Relaxed structures from a DFT study of a vacancy of B next to interstitial H in BN (F-43m)

They can include metastable forms and reference structures, such as a clean host or a free molecule. Learned potentials proposed many of the starting structures, and made any amorphous part.

A periodic cell (B127HN128, net moment 2 μB), relaxed in DD-r2SCAN (22.4% exact exchange):
256
Lattice="-7.1836 7.1836 7.1836 7.1836 -7.1836 7.1836 7.1836 7.1836 -7.1836" pbc="T T T"
B 7.177 5.395 -5.389
B 5.394 7.179 -5.39
N 4.489 4.49 -4.49
N 8.082 4.484 -4.483
N 6.285 6.286 -4.489
N 4.483 8.084 -4.483
B 3.591 3.593 -3.592
B 7.182 3.59 -3.589
B 5.387 5.388 -3.592
B 3.589 7.183 -3.589
N 4.491 2.695 -2.695
N 8.08 2.693 -2.692
N 11.673 2.693 -2.693
N 2.694 4.492 -2.695
N 6.285 4.49 -2.693
N 4.489 6.286 -2.693
N 2.692 8.082 -2.692
N 2.692 11.674 -2.693
B 3.593 1.799 -1.796
B 7.182 1.795 -1.795
B 10.775 1.795 -1.795
B 1.798 3.595 -1.796
B 5.388 3.593 -1.796
B 8.979 3.591 -1.795
B 3.592 5.389 -1.796
B 7.183 5.388 -1.796
B 1.794 7.184 -1.795
B 5.387 7.184 -1.796
B 3.59 8.98 -1.795
N 0.979 0.98 -0.959
N 4.489 0.899 -0.898
N 8.081 0.898 -0.897
N 2.704 2.706 -0.898
N 6.285 2.694 -0.898
N 9.877 2.693 -0.898
N 0.897 4.49 -0.898
N 4.492 4.493 -0.898
N 8.081 4.49 -0.898
N 2.693 6.286 -0.898
N 6.285 6.286 -0.898
N 0.896 8.082 -0.897
N 4.488 8.082 -0.898
N 2.692 9.878 -0.897
B 3.589 0.002 0.002
B 7.182 0 0
B 1.798 1.799 0.007
B 5.387 1.796 0
B 8.979 1.795 0
B 0 3.591 0.002
B 3.595 3.596 0.001
B 7.183 3.592 0
B 1.795 5.388 0
B 5.388 5.389 0
B -0.001 7.183 0
B 3.59 7.184 0
B 7.182 7.184 0
B 1.794 8.98 0
N 4.489 -0.898 0.899
N 8.081 -0.898 0.898
N 2.696 0.9 0.901
N 6.285 0.897 0.898
N 9.877 0.897 0.898
N 0.899 2.697 0.901
N 4.49 2.694 0.898
N 8.081 2.693 0.898
N -0.899 4.49 0.899
N 2.693 4.491 0.898
N 6.285 4.49 0.898
N 0.896 6.286 0.898
N 4.489 6.286 0.898
N 8.08 6.286 0.899
N -0.899 8.082 0.898
N 2.692 8.082 0.898
N 6.285 8.081 0.899
N 0.896 9.879 0.898
N 0.979 -0.96 0.981
N -0.96 0.98 0.98
B 3.593 -1.797 1.799
B 7.182 -1.795 1.796
B 10.775 -1.796 1.795
B 1.798 0.007 1.799
B 5.387 0 1.796
B 8.979 0 1.796
B 0.005 1.799 1.799
B 3.592 1.796 1.796
B 7.183 1.794 1.794
B 10.773 1.797 1.797
B -1.798 3.595 1.799
B 1.795 3.593 1.796
B 5.387 3.59 1.794
B 8.978 3.592 1.796
B -0.002 5.388 1.796
B 3.589 5.388 1.794
B 7.182 5.387 1.796
B -1.797 7.184 1.796
B 1.793 7.184 1.794
B 5.386 7.183 1.796
B -0.001 8.98 1.796
B 3.591 8.979 1.796
B 1.796 10.774 1.797
N 4.491 -2.695 2.696
N 8.08 -2.693 2.693
N 2.704 -0.899 2.706
N 6.285 -0.898 2.694
N 9.877 -0.898 2.694
N 0.899 0.9 2.698
N 4.49 0.897 2.695
N 8.081 0.897 2.694
N -0.9 2.706 2.706
N 2.693 2.694 2.694
N 6.285 2.69 2.69
N 9.875 2.695 2.695
N -2.696 4.492 2.696
N 0.896 4.491 2.695
N 4.486 4.487 2.69
N 8.08 4.489 2.693
N -0.899 6.286 2.694
N 2.689 6.286 2.69
N 6.283 6.284 2.693
N -2.694 8.082 2.693
N 0.896 8.082 2.694
N 4.488 8.081 2.693
N -0.899 9.878 2.694
N 2.693 9.876 2.695
B 3.591 -3.593 3.593
B 7.182 -3.59 3.591
B 1.798 -1.797 3.595
B 5.388 -1.796 3.594
B 8.979 -1.795 3.591
B 0 0.002 3.591
B 3.595 0 3.597
B 7.183 0 3.592
B -1.798 1.799 3.595
B 1.795 1.796 3.593
B 5.387 1.794 3.591
B 8.978 1.795 3.592
B -3.594 3.593 3.593
B -0.001 3.596 3.597
B 3.589 3.59 3.59
B 7.181 3.585 3.586
B -1.797 5.389 3.594
B 1.792 5.388 3.591
B 5.382 5.383 3.584
B 8.977 5.388 3.593
B -3.591 7.183 3.591
B -0.002 7.184 3.592
B 3.584 7.182 3.586
B 7.181 7.183 3.594
B -1.797 8.98 3.591
B 1.794 8.979 3.593
B 5.387 8.979 3.593
N 8.082 -4.484 4.485
N 2.694 -2.695 4.492
N 6.285 -2.694 4.491
N 0.897 -0.898 4.49
N 4.492 -0.898 4.493
N 8.081 -0.898 4.49
N -0.899 0.899 4.49
N 2.693 0.897 4.492
N 6.285 0.897 4.49
N -2.696 2.695 4.492
N 0.896 2.694 4.492
N 4.486 2.69 4.488
N 8.08 2.693 4.489
N -0.9 4.493 4.493
N 2.689 4.487 4.488
N 6.281 4.476 4.476
N -2.695 6.286 4.491
N 0.896 6.286 4.49
N 4.475 6.282 4.476
N 8.076 6.284 4.493
N -4.485 8.084 4.485
N -0.899 8.082 4.49
N 2.692 8.081 4.489
N 6.283 8.077 4.492
B 7.177 -5.39 5.396
B 5.387 -3.592 5.389
B 3.592 -1.796 5.389
B 7.183 -1.796 5.389
B 1.795 0 5.388
B 5.388 -0.001 5.39
B -0.002 1.796 5.388
B 3.589 1.794 5.388
B 7.182 1.795 5.388
B -1.797 3.593 5.389
B 1.792 3.59 5.388
B 5.382 3.584 5.384
B 8.977 3.592 5.388
B -3.593 5.388 5.389
B -0.002 5.389 5.39
B 3.583 5.383 5.384
B 7.174 5.367 5.368
B -5.391 7.178 5.396
B -1.797 7.184 5.389
B 1.794 7.183 5.388
B 5.366 7.176 5.368
N 6.218 6.219 6.22
N 6.285 -4.489 6.287
N 4.489 -2.694 6.287
N 2.693 -0.898 6.287
N 6.285 -0.898 6.287
N 0.896 0.897 6.286
N 4.489 0.897 6.287
N -0.899 2.694 6.287
N 2.689 2.69 6.286
N 6.283 2.693 6.285
N -2.695 4.49 6.287
N 0.896 4.49 6.287
N 4.475 4.476 6.282
N 8.076 4.492 6.284
N -4.491 6.286 6.287
N -0.899 6.286 6.287
N 2.692 6.284 6.285
N 4.491 8.077 6.284
H 6.802 6.804 6.804
B 5.394 -5.39 7.179
B 3.589 -3.59 7.183
B 1.794 -1.795 7.184
B 5.387 -1.796 7.185
B 3.59 0 7.185
B -1.797 1.795 7.184
B 1.793 1.794 7.184
B 5.386 1.795 7.184
B -3.591 3.59 7.183
B -0.002 3.592 7.185
B 3.584 3.585 7.182
B 7.181 3.593 7.183
B -5.391 5.395 7.179
B -1.797 5.388 7.185
B 1.794 5.387 7.184
B 5.366 5.367 7.176
B 3.592 7.183 7.183
N 4.483 -4.484 8.084
N 2.692 -2.693 8.082
N 4.488 -0.898 8.082
N 2.692 0.897 8.083
N -2.694 2.693 8.082
N 0.896 2.693 8.083
N 4.488 2.693 8.082
N -4.485 4.484 8.084
N -0.899 4.49 8.082
N 2.692 4.489 8.082
N 6.283 4.492 8.077
N 4.491 6.284 8.077
B 3.59 -1.795 8.98
B 1.794 0 8.981
B -0.001 1.795 8.981
B 3.591 1.795 8.98
B -1.797 3.591 8.98
B 1.794 3.592 8.98
B 5.387 3.592 8.979
N 2.692 -0.898 9.878
N 0.896 0.897 9.879
N -0.899 2.693 9.878
N 2.693 2.695 9.877
B 1.796 1.797 10.775

A periodic cell (B127HN128, charge -1, net moment 1 μB), relaxed in DD-r2SCAN (22.4% exact exchange):
256
Lattice="-7.1836 7.1836 7.1836 7.1836 -7.1836 7.1836 7.1836 7.1836 -7.1836" pbc="T T T"
B 5.388 7.181 -5.385
N 4.492 4.485 -4.487
N 6.287 6.283 -4.488
N 4.496 8.079 -4.483
B 5.387 5.382 -3.59
B 3.593 7.181 -3.59
B 7.183 7.182 -3.591
N 4.486 2.692 -2.69
N 2.693 4.488 -2.691
N 6.284 4.484 -2.691
N 4.49 6.284 -2.691
N 8.082 6.283 -2.694
N 2.694 8.081 -2.693
B 3.597 1.795 -1.795
B 1.795 3.591 -1.794
B 5.372 3.593 -1.79
B 8.988 3.587 -1.781
B 3.587 5.389 -1.792
B 7.183 5.38 -1.796
B 1.794 7.185 -1.795
B 5.388 7.181 -1.795
B 3.592 8.98 -1.797
H 6.788 2.086 -1.401
N 0.897 0.899 -0.898
N 4.489 0.905 -0.897
N 11.673 0.897 -0.897
N 2.69 2.696 -0.894
N 9.882 2.692 -0.898
N 0.896 4.49 -0.897
N 4.478 4.499 -0.893
N 8.078 4.484 -0.897
N 2.69 6.288 -0.897
N 6.285 6.283 -0.897
N 0.897 8.082 -0.898
N 4.49 8.081 -0.898
N 2.695 9.878 -0.899
N 0.898 11.674 -0.899
N 8.153 0.854 -0.837
N 6.228 2.748 -0.841
B 7.215 0.028 -0.028
B 10.773 -0.005 0.005
B 1.795 1.797 0.001
B 5.371 1.801 0.016
B 8.966 1.762 -0.014
B 12.568 1.794 -0.001
B 3.584 3.595 0.006
B 7.177 3.593 0.015
B 10.772 3.584 -0.002
B 1.791 5.391 0.003
B 5.383 5.389 0.005
B 8.977 5.382 0
B -0.002 7.184 0.003
B 3.589 7.185 0.001
B 7.182 7.181 0
B 1.797 8.981 0
B 0.001 10.775 0
N 0.898 -0.896 0.896
N 4.493 -0.894 0.894
N 8.087 -0.91 0.913
N 11.679 -0.903 0.903
N -0.898 0.897 0.899
N 2.692 0.9 0.899
N 6.285 0.905 0.899
N 9.898 0.894 0.919
N 0.895 2.694 0.9
N 4.474 2.699 0.913
N 8.077 2.692 0.901
N 11.674 2.691 0.898
N 2.688 4.494 0.903
N 6.281 4.499 0.91
N 9.874 4.485 0.896
N 0.895 6.286 0.898
N 4.486 6.288 0.901
N 8.078 6.284 0.897
N 2.694 8.083 0.897
N 0.901 9.879 0.895
N -0.896 11.672 0.897
B 3.597 -1.791 1.79
B 7.191 -1.794 1.794
B 10.778 -1.801 1.8
B 1.797 0.002 1.794
B 5.395 0.005 1.789
B 8.984 -0.005 1.795
B -0.002 1.797 1.797
B 3.585 1.799 1.802
B 7.182 1.795 1.791
B 10.778 1.788 1.799
B 1.79 3.596 1.802
B 5.381 3.595 1.804
B 8.975 3.584 1.792
B -0.009 5.388 1.797
B 3.585 5.392 1.802
B 7.18 5.389 1.8
B 1.789 7.186 1.802
B 5.386 7.185 1.798
B 0.001 8.978 1.801
B 3.597 8.979 1.79
B -1.794 10.768 1.799
B 1.801 10.777 1.788
B -0.001 12.574 1.791
N 4.494 -2.69 2.69
N 8.083 -2.698 2.698
N 2.696 -0.895 2.692
N 6.287 -0.897 2.694
N 9.882 -0.903 2.701
N 0.897 0.897 2.695
N 4.488 0.9 2.695
N 8.082 0.897 2.695
N -0.899 2.693 2.695
N 2.688 2.695 2.7
N 6.282 2.696 2.698
N 9.876 2.691 2.695
N 0.894 4.491 2.696
N 4.485 4.494 2.7
N 8.078 4.488 2.695
N -0.904 6.271 2.677
N 2.69 6.289 2.697
N 6.284 6.288 2.697
N 0.897 8.084 2.692
N 4.491 8.083 2.693
N -0.898 9.876 2.689
N 2.707 9.881 2.68
N 0.902 11.682 2.683
B 7.186 -3.592 3.592
B 1.799 -1.793 3.589
B 5.391 -1.793 3.589
B 8.981 -1.799 3.594
B 3.593 0.002 3.591
B 7.185 0.001 3.589
B -1.795 1.795 3.594
B 1.792 1.798 3.595
B 5.386 1.797 3.592
B 8.978 1.794 3.589
B -0.004 3.597 3.594
B 3.586 3.596 3.598
B 7.181 3.591 3.592
B 10.772 3.59 3.589
B -1.8 5.391 3.587
B 1.784 5.401 3.603
B 5.384 5.391 3.596
B 8.977 5.385 3.59
B -0.031 7.209 3.618
B 3.586 7.186 3.599
B -1.783 8.946 3.605
B 1.802 8.962 3.586
B -3.588 10.767 3.596
B -0.016 10.771 3.583
N -0.959 8.038 4.418
N 1.006 9.975 4.381
N 4.492 -4.488 4.487
N 8.081 -4.491 4.491
N 2.704 -2.686 4.485
N 6.286 -2.693 4.489
N 4.492 -0.896 4.489
N 8.081 -0.898 4.491
N -0.897 0.896 4.492
N 2.692 0.897 4.491
N 6.285 0.899 4.49
N -2.694 2.693 4.49
N 0.896 2.694 4.492
N 4.488 2.694 4.492
N 8.08 2.693 4.49
N -0.9 4.49 4.488
N 2.691 4.491 4.493
N 6.284 4.49 4.492
N 9.873 4.486 4.488
N -2.709 6.273 4.484
N 0.892 6.292 4.495
N 4.49 6.286 4.492
N 2.696 8.084 4.49
B 7.183 -5.388 5.388
B 5.387 -3.592 5.386
B 3.596 -1.794 5.388
B 7.183 -1.795 5.388
B 1.795 -0.002 5.388
B 5.388 0.001 5.388
B -0.001 1.797 5.388
B 3.59 1.797 5.39
B 7.183 1.796 5.388
B -1.795 3.597 5.385
B 1.793 3.597 5.391
B 5.387 3.591 5.391
B 8.979 3.591 5.385
B -3.591 5.389 5.38
B 0 5.403 5.387
B 3.59 5.388 5.396
B 7.183 5.389 5.388
B -5.386 7.185 5.386
B -1.768 7.212 5.356
B 1.77 7.209 5.418
B 5.384 7.184 5.389
B 3.586 8.978 5.387
N 6.285 -4.491 6.284
N 4.49 -2.695 6.284
N 2.692 -0.9 6.284
N 6.285 -0.898 6.285
N 0.896 0.896 6.284
N 4.489 0.897 6.286
N -0.897 2.694 6.285
N 2.693 2.693 6.286
N 6.287 2.693 6.286
N -2.692 4.492 6.283
N 0.899 4.49 6.288
N 4.494 4.485 6.288
N -4.49 6.287 6.284
N -0.892 6.294 6.279
N 2.71 6.271 6.291
N 6.286 6.286 6.286
B 7.183 -7.182 7.183
B 7.18 -3.593 7.184
B 5.385 -1.798 7.183
B 3.589 -0.003 7.183
B -1.794 1.797 7.181
B 1.794 1.795 7.182
B 5.388 1.794 7.187
B -3.587 3.596 7.178
B 0.002 3.597 7.182
B 3.593 3.59 7.187
B -5.385 5.391 7.18
B -1.785 5.402 7.172
B 1.8 5.391 7.188
B 5.388 5.385 7.186
B -3.585 7.189 7.176
N 6.283 -2.699 8.077
N 4.484 -0.903 8.075
N -0.898 0.897 8.081
N 2.687 0.896 8.075
N 6.285 0.897 8.081
N -2.69 2.695 8.077
N 0.898 2.693 8.081
N 4.489 2.691 8.081
N -4.486 4.493 8.077
N -0.895 4.492 8.079
N 2.698 4.484 8.087
B 5.384 -3.594 8.978
B 3.588 -1.801 8.977
B 1.794 -0.003 8.978
B 5.382 -0.005 8.981
B 0.001 1.796 8.979
B 3.588 1.788 8.977
B -1.791 3.596 8.974
B 1.798 3.59 8.982
N 4.484 -2.7 9.873
N 2.687 -0.903 9.873
N 0.897 0.897 9.877
N 4.468 0.894 9.857
N -0.897 2.695 9.876
N 2.692 2.691 9.878
B -0.001 0.001 10.777
B 3.592 -0.005 10.77
B -1.796 1.797 10.774
B 1.798 1.794 10.777
B -3.585 3.594 10.77
N 0.897 -0.898 11.673
N -0.898 0.899 11.674
N 2.692 0.897 11.673

A periodic cell (B127HN128, charge -2), relaxed in DD-r2SCAN (22.4% exact exchange):
256
Lattice="-7.1836 7.1836 7.1836 7.1836 -7.1836 7.1836 7.1836 7.1836 -7.1836" pbc="T T T"
B 7.193 5.388 -5.389
B 5.391 7.178 -5.383
N 4.495 4.483 -4.484
N 8.088 4.513 -4.513
N 6.289 6.285 -4.488
N 4.496 8.078 -4.482
B 5.397 5.377 -3.585
B 3.595 7.179 -3.588
B 7.185 7.179 -3.59
B 5.388 8.977 -3.59
N 8.148 2.773 -2.761
N 4.488 2.692 -2.688
N 2.694 4.488 -2.689
N 6.286 4.49 -2.688
N 4.49 6.285 -2.689
N 2.693 8.081 -2.693
N 4.488 9.876 -2.695
B 3.602 1.796 -1.796
B 10.758 1.795 -1.796
B 1.797 3.592 -1.793
B 5.384 3.595 -1.791
B 8.958 3.565 -1.833
B 3.589 5.389 -1.79
B 7.183 5.377 -1.796
B 1.793 7.185 -1.794
B 5.387 7.182 -1.793
B 3.59 8.98 -1.796
H 6.835 2.143 -1.448
N 4.488 0.903 -0.899
N 11.674 0.895 -0.895
N 2.69 2.697 -0.895
N 9.876 2.689 -0.903
N 0.895 4.491 -0.897
N 4.477 4.501 -0.892
N 8.075 4.49 -0.899
N 2.689 6.29 -0.895
N 6.282 6.288 -0.895
N 4.488 8.083 -0.897
N 2.694 9.878 -0.899
N 0.898 11.674 -0.899
N 8.148 0.83 -0.818
N 6.234 2.745 -0.847
B 0.001 0.001 -0.001
B 10.773 -0.008 0.007
B 1.797 1.799 0
B 5.384 1.8 0.003
B 8.958 1.759 -0.026
B 12.565 1.792 -0.001
B 3.587 3.597 0.005
B 7.179 3.595 0.003
B 10.761 3.578 -0.013
B 1.789 5.393 0.006
B 5.382 5.392 0.005
B 8.972 5.377 -0.01
B -0.004 7.184 0.005
B 3.585 7.189 0.006
B 7.18 7.182 0
B 1.794 8.983 0.005
B 0.003 10.774 0.005
N 0.9 -0.89 0.891
N 4.495 -0.892 0.892
N 8.088 -0.921 0.922
N 11.682 -0.906 0.906
N -0.897 0.897 0.899
N 2.694 0.902 0.897
N 6.286 0.903 0.899
N 9.9 0.89 0.922
N 0.895 2.695 0.899
N 4.477 2.699 0.91
N 8.075 2.692 0.899
N 11.672 2.689 0.896
N 2.687 4.495 0.904
N 6.279 4.501 0.91
N 9.871 4.483 0.892
N 0.893 6.287 0.899
N 4.483 6.292 0.904
N 8.076 6.285 0.897
N 2.691 8.086 0.899
N 0.9 9.88 0.896
N -0.894 11.671 0.899
B 3.599 -1.789 1.788
B 7.193 -1.798 1.797
B 10.783 -1.804 1.803
B 1.799 0.003 1.792
B 5.397 0.007 1.786
B 8.986 -0.008 1.794
B -0.002 1.796 1.797
B 3.589 1.801 1.798
B 7.183 1.796 1.785
B 10.776 1.785 1.797
B 1.789 3.597 1.802
B 5.382 3.597 1.8
B 8.972 3.581 1.786
B -0.012 5.388 1.797
B 3.582 5.397 1.805
B 7.177 5.389 1.798
B 1.781 7.197 1.813
B 5.381 7.189 1.802
B 0 8.979 1.813
B 3.59 8.991 1.797
B -1.784 10.762 1.809
B 1.802 10.782 1.797
N 4.498 -2.686 2.687
N 8.084 -2.702 2.702
N 2.7 -0.889 2.687
N 6.289 -0.896 2.694
N 9.884 -0.905 2.703
N 0.898 0.899 2.694
N 4.49 0.902 2.693
N 8.082 0.896 2.695
N -0.9 2.692 2.693
N 2.689 2.696 2.698
N 6.282 2.697 2.697
N 9.875 2.689 2.694
N 0.893 4.491 2.696
N 4.483 4.495 2.7
N 8.076 4.488 2.693
N -0.908 6.265 2.674
N 2.686 6.292 2.701
N 6.282 6.29 2.698
N 0.89 8.088 2.698
N 4.488 8.086 2.696
N -0.894 9.872 2.694
N 2.713 9.886 2.674
B 3.589 -3.586 3.585
B 7.185 -3.593 3.593
B 1.802 -1.798 3.585
B 5.391 -1.791 3.587
B 8.983 -1.8 3.595
B 3.595 0.003 3.588
B 7.185 0.001 3.588
B 1.793 1.798 3.594
B 5.387 1.799 3.591
B 8.977 1.793 3.588
B -0.004 3.597 3.593
B 3.585 3.597 3.598
B 7.18 3.591 3.591
B 10.77 3.588 3.587
B -1.803 5.389 3.585
B 1.781 5.404 3.606
B 5.381 5.393 3.598
B 8.975 5.383 3.588
B -0.035 7.216 3.625
B 3.574 7.197 3.606
B 7.181 7.185 3.594
B -1.771 8.942 3.613
B 1.762 9.013 3.625
B 5.382 8.983 3.593
B 0.036 10.749 3.613
B -3.583 10.765 3.599
N -0.979 8.014 4.423
N 4.491 -4.488 4.487
N 8.081 -4.491 4.492
N 2.716 -2.671 4.483
N 6.286 -2.693 4.489
N 0.899 -0.898 4.488
N 4.496 -0.89 4.487
N 8.081 -0.898 4.491
N -0.897 0.897 4.492
N 2.693 0.899 4.489
N 6.286 0.9 4.49
N 0.896 2.694 4.491
N 4.488 2.695 4.492
N 8.079 2.692 4.49
N -0.901 4.488 4.487
N 2.691 4.491 4.494
N 6.284 4.491 4.492
N 9.869 4.482 4.487
N -2.718 6.262 4.483
N 0.89 6.289 4.497
N 4.488 6.287 4.494
N 8.08 6.285 4.489
N 2.689 8.088 4.497
B 7.182 -5.388 5.388
B 5.382 -3.594 5.384
B 3.593 -1.796 5.377
B 7.182 -1.796 5.388
B 1.794 -0.004 5.385
B 5.388 0.001 5.386
B -0.001 1.797 5.388
B 3.59 1.796 5.389
B 7.183 1.796 5.389
B -1.795 3.597 5.384
B 1.794 3.597 5.391
B 5.388 3.59 5.392
B 8.977 3.59 5.386
B -3.593 5.386 5.377
B 0 5.404 5.387
B 3.59 5.388 5.399
B 7.183 5.388 5.389
B -5.384 7.185 5.385
B -1.771 7.204 5.351
B 1.762 7.216 5.422
B 5.382 7.184 5.391
N 8.081 -6.284 6.284
N 6.284 -4.492 6.284
N 4.488 -2.696 6.281
N 2.691 -0.899 6.281
N 6.284 -0.899 6.284
N 0.895 0.897 6.284
N 4.488 0.897 6.284
N 8.08 0.899 6.286
N -0.897 2.694 6.284
N 2.694 2.692 6.287
N 6.287 2.692 6.286
N -2.693 4.49 6.281
N 0.9 4.488 6.288
N 4.496 4.482 6.289
N -4.49 6.287 6.281
N -0.894 6.286 6.281
N 2.713 6.265 6.295
N 6.286 6.285 6.287
B 7.179 -3.593 7.183
B 5.381 -1.802 7.179
B 3.586 -0.006 7.18
B -1.796 1.8 7.183
B 1.794 1.794 7.182
B 5.388 1.792 7.189
B -3.587 3.598 7.179
B 0.003 3.597 7.182
B 3.596 3.587 7.19
B -5.383 5.392 7.18
B -1.784 5.401 7.171
B 1.802 5.389 7.19
B 5.391 5.382 7.19
B -3.583 7.19 7.174
B 0.036 7.204 7.158
N 6.281 -2.701 8.075
N 4.481 -0.906 8.072
N -0.9 0.899 8.083
N 2.685 0.895 8.074
N 6.282 0.895 8.08
N -2.688 2.697 8.075
N 0.898 2.692 8.083
N 4.491 2.689 8.082
N -4.483 4.497 8.072
N -0.894 4.49 8.08
N 2.7 4.48 8.089
B 5.381 -3.597 8.974
B 3.584 -1.804 8.972
B 1.792 -0.005 8.976
B 5.38 -0.008 8.981
B -0.001 1.797 8.98
B 3.59 1.785 8.978
B -1.792 3.598 8.974
B 1.8 3.588 8.984
N 4.481 -2.703 9.87
N 2.684 -0.905 9.871
N 0.896 0.897 9.878
N 4.465 0.89 9.855
N -0.897 2.695 9.877
N 2.693 2.689 9.88
B 3.593 -0.008 10.768
B 1.799 1.793 10.777
N -0.899 0.899 11.675
N 2.692 0.896 11.672
